Relaxed structures from a DFT study of hexafluoroacetylacetone (enol) adsorbed on Si0.5Ge0.5(100), with OH on each dimer's Si and H on its Ge, on alternate sides of the row

They can include metastable forms and reference structures, such as a clean host or a free molecule. Learned potentials proposed many of the starting structures, and made any amorphous part.

A slab (C5F6Ge28H26O6Si28), relaxed in r2SCAN+rVV10 with the first 32 atoms held:
99
Lattice="11.0667 0 0 0 11.0667 0 0 0 32" pbc="T T F"
H 3.598 0.842 5.015
H 9.121 0.841 5.006
H 4.704 1.916 5.021
H 10.257 1.954 5.036
H 0.807 3.582 5.037
H 6.372 3.599 5.017
H 1.93 4.685 5.029
H 7.483 4.721 5.046
H 9.133 6.326 5.044
H 3.584 6.371 5
H 4.724 7.489 5.036
H 10.237 7.505 5.044
H 0.831 9.102 5.049
H 6.342 9.119 5.042
H 1.928 10.234 5.017
H 7.467 10.225 5.018
Ge 2.767 0 5.959
Ge 8.3 0 5.959
Si 0 2.767 5.959
Ge 5.533 2.767 5.959
Ge 2.767 5.533 5.959
Si 8.3 5.533 5.959
Si 0 8.3 5.959
Si 5.533 8.3 5.959
Si 1.383 1.383 7.343
Ge 6.917 1.383 7.343
Si 4.15 4.15 7.343
Ge 9.683 4.15 7.343
Si 1.383 6.917 7.343
Si 6.917 6.917 7.343
Ge 4.15 9.683 7.343
Ge 9.683 9.683 7.343
Si 2.722 2.811 8.671
Si 0.046 5.518 8.704
Ge 5.538 5.527 8.723
Ge 2.756 8.275 8.742
Si 8.258 8.303 8.687
Si 5.548 11.05 8.715
Ge -0.001 0.042 8.761
Ge 8.332 2.74 8.788
Ge 4.119 1.396 9.982
Ge 9.658 6.902 9.995
Si 1.367 4.133 10.128
Si 6.936 4.158 10.071
Si 1.395 9.694 10.058
Si 9.715 1.395 10.226
Ge 4.166 6.913 10.217
Ge 6.909 9.667 10.164
Si 2.77 11.062 11.342
Ge 5.531 2.777 11.385
Si 8.277 5.543 11.374
Ge 11.05 8.322 11.378
Si 0.034 2.771 11.566
Ge 2.732 5.488 11.611
Si 5.548 8.296 11.628
Ge 8.34 11.057 11.633
Si 1.453 1.297 12.801
Si 4.092 9.768 12.802
Ge 6.831 1.422 12.941
Ge 9.642 4.232 12.857
Si 6.983 6.841 12.864
Ge 1.281 6.962 12.933
Si 9.766 9.609 12.924
Ge 4.225 4.095 12.971
Si 4.989 0.427 14.11
Ge 3.258 2.17 14.129
Ge 8.799 7.78 14.133
Ge 2.26 8.89 14.057
Si 0.499 10.609 14.063
Ge 7.79 3.307 14.156
Si 6.085 5.063 14.159
Si 10.523 6.027 14.169
H 2.697 8.596 15.499
H 2.818 2.48 15.576
H 8.191 2.965 15.601
H 8.37 8.154 15.559
O 5.315 10.919 15.638
O 0.101 11.032 15.622
O 10.856 5.475 15.685
O 5.83 5.379 15.758
H 0.545 0.742 15.976
H 5.225 6.077 16.029
H 5.881 0.398 16.191
H 0.129 6.11 16.331
F 6.077 8.373 17.144
H 2.842 6.742 17.177
O 3.83 6.953 17.293
O 1.347 7.146 17.411
F 10.284 8.76 17.588
C 3.869 8.109 17.903
C 1.492 8.241 17.98
C 5.287 8.569 18.197
C 2.759 8.812 18.275
C 0.216 8.971 18.435
F 5.321 9.861 18.535
F 0.415 10.287 18.566
H 2.848 9.77 18.76
F 5.777 7.858 19.226
F 10.926 8.489 19.641

A slab (C5F6Ge28H26O6Si28), relaxed in r2SCAN+rVV10 with the first 32 atoms held:
99
Lattice="11.0667 0 0 0 11.0667 0 0 0 32" pbc="T T F"
H 3.598 0.842 5.015
H 9.121 0.841 5.006
H 4.704 1.916 5.021
H 10.257 1.954 5.036
H 0.807 3.582 5.037
H 6.372 3.599 5.017
H 1.93 4.685 5.029
H 7.483 4.721 5.046
H 9.133 6.326 5.044
H 3.584 6.371 5
H 4.724 7.489 5.036
H 10.237 7.505 5.044
H 0.831 9.102 5.049
H 6.342 9.119 5.042
H 1.928 10.234 5.017
H 7.467 10.225 5.018
Ge 2.767 0 5.959
Ge 8.3 0 5.959
Si 0 2.767 5.959
Ge 5.533 2.767 5.959
Ge 2.767 5.533 5.959
Si 8.3 5.533 5.959
Si 0 8.3 5.959
Si 5.533 8.3 5.959
Si 1.383 1.383 7.343
Ge 6.917 1.383 7.343
Si 4.15 4.15 7.343
Ge 9.683 4.15 7.343
Si 1.383 6.917 7.343
Si 6.917 6.917 7.343
Ge 4.15 9.683 7.343
Ge 9.683 9.683 7.343
Si 2.724 2.808 8.675
Si 0.048 5.517 8.702
Ge 5.537 5.527 8.721
Ge 2.754 8.275 8.743
Si 8.256 8.308 8.687
Si 5.546 11.053 8.714
Ge 0.001 0.04 8.761
Ge 8.334 2.737 8.787
Ge 4.118 1.39 9.991
Ge 9.664 6.909 9.986
Si 1.367 4.132 10.129
Si 6.934 4.155 10.065
Si 1.396 9.695 10.062
Si 9.719 1.393 10.226
Ge 4.163 6.911 10.217
Ge 6.905 9.674 10.164
Ge 5.536 2.773 11.386
Si 8.283 5.545 11.351
Ge 11.052 8.322 11.381
Si 2.768 11.056 11.358
Si 0.042 2.763 11.567
Ge 2.729 5.488 11.615
Si 5.537 8.307 11.624
Ge 8.338 11.064 11.635
Si 1.457 1.293 12.818
Ge 9.637 4.229 12.833
Si 6.982 6.845 12.826
Si 4.08 9.759 12.827
Ge 1.291 6.973 12.94
Si 9.761 9.611 12.922
Ge 6.831 1.423 12.954
Ge 4.211 4.075 12.964
Si 4.998 0.414 14.126
Ge 7.767 3.348 14.13
Si 6.043 5.1 14.114
Si 10.522 6.019 14.135
Ge 8.795 7.769 14.114
Ge 2.259 8.88 14.119
Si 0.492 10.599 14.069
Ge 3.266 2.16 14.154
H 2.831 2.498 15.589
H 8.211 3.074 15.574
H 8.365 8.122 15.552
H 2.655 8.548 15.569
O 5.348 10.871 15.623
O 0.059 11.065 15.615
O 5.606 5.547 15.651
O 10.838 5.467 15.672
H 0.649 0.649 16.02
H 6.089 6.282 16.039
H 5.782 0.394 16.247
H 0.218 6.082 16.261
H 9.828 0.912 16.689
O 8.932 0.933 17.1
O 0.389 2.221 17.072
F 6.405 1.99 17.364
F 1.791 4.392 17.694
C 10.908 3.025 17.808
C 8.71 1.966 17.874
C 9.543 2.974 18.24
C 7.281 1.922 18.393
C 0.711 4.147 18.424
F 0.029 5.301 18.569
H 9.16 3.746 18.888
F 7.049 0.772 19.035
F 7.008 2.929 19.219
F 1.107 3.761 19.651

A slab (C5F6Ge28H26O6Si28), relaxed in r2SCAN+rVV10 with the first 32 atoms held:
99
Lattice="11.0667 0 0 0 11.0667 0 0 0 32" pbc="T T F"
H 3.598 0.842 5.015
H 9.121 0.841 5.006
H 4.704 1.916 5.021
H 10.257 1.954 5.036
H 0.807 3.582 5.037
H 6.372 3.599 5.017
H 1.93 4.685 5.029
H 7.483 4.721 5.046
H 9.133 6.326 5.044
H 3.584 6.371 5
H 4.724 7.489 5.036
H 10.237 7.505 5.044
H 0.831 9.102 5.049
H 6.342 9.119 5.042
H 1.928 10.234 5.017
H 7.467 10.225 5.018
Ge 2.767 0 5.959
Ge 8.3 0 5.959
Si 0 2.767 5.959
Ge 5.533 2.767 5.959
Ge 2.767 5.533 5.959
Si 8.3 5.533 5.959
Si 0 8.3 5.959
Si 5.533 8.3 5.959
Si 1.383 1.383 7.343
Ge 6.917 1.383 7.343
Si 4.15 4.15 7.343
Ge 9.683 4.15 7.343
Si 1.383 6.917 7.343
Si 6.917 6.917 7.343
Ge 4.15 9.683 7.343
Ge 9.683 9.683 7.343
Si 2.725 2.806 8.673
Si 0.047 5.516 8.702
Ge 5.539 5.53 8.722
Ge 2.756 8.276 8.743
Si 8.254 8.306 8.687
Si 5.546 11.051 8.715
Ge 0.003 0.041 8.762
Ge 8.334 2.738 8.787
Ge 4.118 1.389 9.991
Ge 9.658 6.904 9.985
Si 1.366 4.127 10.127
Si 6.937 4.16 10.066
Si 1.404 9.701 10.063
Si 9.716 1.392 10.226
Ge 4.17 6.919 10.218
Ge 6.903 9.67 10.166
Ge 5.538 2.776 11.378
Si 8.283 5.543 11.365
Ge 11.047 8.327 11.363
Si 2.779 11.056 11.37
Si 0.036 2.761 11.567
Ge 2.737 5.485 11.599
Si 5.54 8.31 11.64
Ge 8.336 11.059 11.635
Si 1.456 1.299 12.817
Ge 9.643 4.229 12.848
Si 6.986 6.844 12.845
Ge 6.835 1.432 12.944
Ge 1.297 6.977 12.901
Si 9.771 9.611 12.917
Si 4.106 9.781 12.855
Ge 4.216 4.08 12.954
Ge 3.249 2.181 14.147
Si 6.047 5.085 14.123
Si 10.564 6.031 14.128
Ge 8.815 7.763 14.118
Ge 2.256 8.876 14.081
Si 0.501 10.614 14.072
Si 5.011 0.474 14.152
Ge 7.774 3.332 14.153
H 2.636 8.469 15.515
O 0.168 0.11 15.601
H 2.818 2.53 15.581
H 8.19 3.004 15.601
H 8.402 8.126 15.559
O 5.507 0.113 15.681
O 5.601 5.514 15.662
O 11.061 5.62 15.658
H 6.037 6.291 16.024
H 10.536 4.959 16.119
H 10.774 10.574 16.192
H 4.83 10.936 16.331
F 5.678 8.307 16.584
O 3.574 10.09 17.514
H 1.945 10.11 17.606
F 10.377 7.657 17.827
C 5.278 8.477 17.859
C 3.804 8.924 17.873
O 1.115 9.603 17.866
C 1.503 8.411 18.226
C 2.803 7.993 18.259
F 6.053 9.402 18.417
H 3.051 6.985 18.547
F 5.465 7.317 18.502
F 0.697 6.248 18.725
C 0.342 7.531 18.661
F 11 7.912 19.884

A slab (C5F6Ge28H26O6Si28), relaxed in r2SCAN+rVV10 with the first 32 atoms held:
99
Lattice="11.0667 0 0 0 11.0667 0 0 0 32" pbc="T T F"
H 3.598 0.842 5.015
H 9.121 0.841 5.006
H 4.704 1.916 5.021
H 10.257 1.954 5.036
H 0.807 3.582 5.037
H 6.372 3.599 5.017
H 1.93 4.685 5.029
H 7.483 4.721 5.046
H 9.133 6.326 5.044
H 3.584 6.371 5
H 4.724 7.489 5.036
H 10.237 7.505 5.044
H 0.831 9.102 5.049
H 6.342 9.119 5.042
H 1.928 10.234 5.017
H 7.467 10.225 5.018
Ge 2.767 0 5.959
Ge 8.3 0 5.959
Si 0 2.767 5.959
Ge 5.533 2.767 5.959
Ge 2.767 5.533 5.959
Si 8.3 5.533 5.959
Si 0 8.3 5.959
Si 5.533 8.3 5.959
Si 1.383 1.383 7.343
Ge 6.917 1.383 7.343
Si 4.15 4.15 7.343
Ge 9.683 4.15 7.343
Si 1.383 6.917 7.343
Si 6.917 6.917 7.343
Ge 4.15 9.683 7.343
Ge 9.683 9.683 7.343
Si 2.724 2.807 8.673
Si 0.047 5.515 8.703
Ge 5.539 5.527 8.721
Ge 2.755 8.275 8.744
Si 8.255 8.309 8.685
Si 5.545 11.051 8.715
Ge 0.001 0.041 8.761
Ge 8.335 2.738 8.789
Ge 4.114 1.388 9.99
Ge 9.658 6.907 9.983
Si 1.365 4.127 10.128
Si 6.936 4.156 10.067
Si 1.399 9.699 10.063
Si 9.722 1.395 10.227
Ge 4.168 6.912 10.216
Ge 6.907 9.674 10.163
Ge 5.538 2.766 11.379
Si 8.279 5.55 11.357
Ge 11.05 8.321 11.371
Si 2.766 11.06 11.368
Ge 8.337 0.002 11.633
Si 0.042 2.763 11.577
Ge 2.733 5.481 11.604
Si 5.543 8.306 11.624
Si 1.46 1.299 12.843
Ge 9.638 4.237 12.836
Si 6.979 6.847 12.841
Si 4.099 9.77 12.824
Ge 1.289 6.963 12.921
Si 9.755 9.605 12.915
Ge 6.83 1.424 12.953
Ge 4.21 4.068 12.952
Si 0.517 10.556 14.042
Si 5.018 0.407 14.149
Ge 7.765 3.351 14.12
Si 6.032 5.088 14.11
Si 10.53 6.026 14.14
Ge 8.797 7.769 14.122
Ge 2.287 8.855 14.093
Ge 3.285 2.156 14.166
H 2.86 2.512 15.6
H 8.197 3.088 15.564
O 5.533 5.484 15.638
H 8.377 8.138 15.557
H 2.646 8.547 15.559
O 5.375 10.867 15.63
O 10.868 5.495 15.675
O 0.102 10.909 15.654
H 6.16 5.909 16.23
H 0.446 5.998 16.179
H 0.857 11.056 16.234
H 5.808 0.397 16.262
H 9.882 0.512 16.366
F 0.281 2.612 16.614
O 9.068 0.909 16.8
O 6.383 1.741 17.342
C 9.334 1.911 17.598
C 10.81 2.236 17.782
C 6.984 2.568 18.001
F 0.416 1.135 18.194
C 8.401 2.682 18.212
F 4.88 3.63 18.381
F 6.638 4.902 18.405
F 11.028 3.198 18.674
C 6.159 3.674 18.713
H 8.754 3.483 18.844
F 6.261 3.538 20.049

A slab (C5F6Ge28H26O6Si28), relaxed in r2SCAN+rVV10 with the first 32 atoms held:
99
Lattice="11.0667 0 0 0 11.0667 0 0 0 32" pbc="T T F"
H 3.598 0.842 5.015
H 9.121 0.841 5.006
H 4.704 1.916 5.021
H 10.257 1.954 5.036
H 0.807 3.582 5.037
H 6.372 3.599 5.017
H 1.93 4.685 5.029
H 7.483 4.721 5.046
H 9.133 6.326 5.044
H 3.584 6.371 5
H 4.724 7.489 5.036
H 10.237 7.505 5.044
H 0.831 9.102 5.049
H 6.342 9.119 5.042
H 1.928 10.234 5.017
H 7.467 10.225 5.018
Ge 2.767 0 5.959
Ge 8.3 0 5.959
Si 0 2.767 5.959
Ge 5.533 2.767 5.959
Ge 2.767 5.533 5.959
Si 8.3 5.533 5.959
Si 0 8.3 5.959
Si 5.533 8.3 5.959
Si 1.383 1.383 7.343
Ge 6.917 1.383 7.343
Si 4.15 4.15 7.343
Ge 9.683 4.15 7.343
Si 1.383 6.917 7.343
Si 6.917 6.917 7.343
Ge 4.15 9.683 7.343
Ge 9.683 9.683 7.343
Si 2.721 2.807 8.678
Si 0.054 5.506 8.695
Ge 5.539 5.526 8.721
Ge 2.751 8.293 8.746
Si 8.251 8.308 8.687
Si 5.539 11.053 8.714
Ge 0.016 0.036 8.763
Ge 8.326 2.741 8.787
Ge 4.104 1.381 9.999
Ge 9.664 6.891 9.96
Si 1.367 4.125 10.136
Si 6.92 4.147 10.079
Si 1.418 9.718 10.098
Si 9.726 1.395 10.201
Ge 4.17 6.929 10.199
Ge 6.891 9.677 10.163
Si 8.291 5.535 11.34
Ge 11.06 8.295 11.341
Si 2.79 0.019 11.439
Ge 5.513 2.75 11.401
Ge 8.345 0.006 11.595
Si 0.023 2.756 11.57
Ge 2.739 5.509 11.585
Si 5.523 8.315 11.634
Ge 9.636 4.232 12.844
Si 7 6.851 12.796
Si 9.748 9.578 12.843
Si 1.4 1.282 12.872
Ge 6.875 1.455 12.93
Ge 4.231 4.119 12.942
Ge 1.293 6.967 12.917
Si 4.072 9.751 12.901
Si 6.056 5.143 14.108
Si 10.528 6.041 14.132
Ge 8.806 7.761 14.09
Ge 2.212 8.858 14.146
Si 0.4 10.556 14.081
Si 5.493 0.02 14.233
Ge 7.776 3.361 14.173
Ge 2.792 2.669 14.275
H 1.85 3.636 15.032
O 6.452 10.004 15.023
H 7.35 10.261 15.257
O 4.801 0.846 15.506
H 8.414 8.106 15.535
O 10.761 10.942 15.527
H 8.219 2.975 15.588
O 5.526 5.737 15.555
H 2.596 8.466 15.578
O 10.797 5.699 15.726
C 3.857 1.847 15.841
H 0.349 4.992 15.931
H 6.1 6.351 16.024
H 0.257 0.196 16.237
F 2.378 0.024 16.286
C 4.506 2.977 16.586
H 4.003 3.933 16.608
C 2.911 1.147 16.824
H 6.01 1.06 16.899
F 1.879 1.935 17.183
C 5.619 2.844 17.323
O 6.39 1.757 17.463
F 7.299 4.49 17.629
F 3.536 0.762 17.942
C 6.166 3.98 18.159
F 5.293 4.986 18.285
F 6.471 3.546 19.389
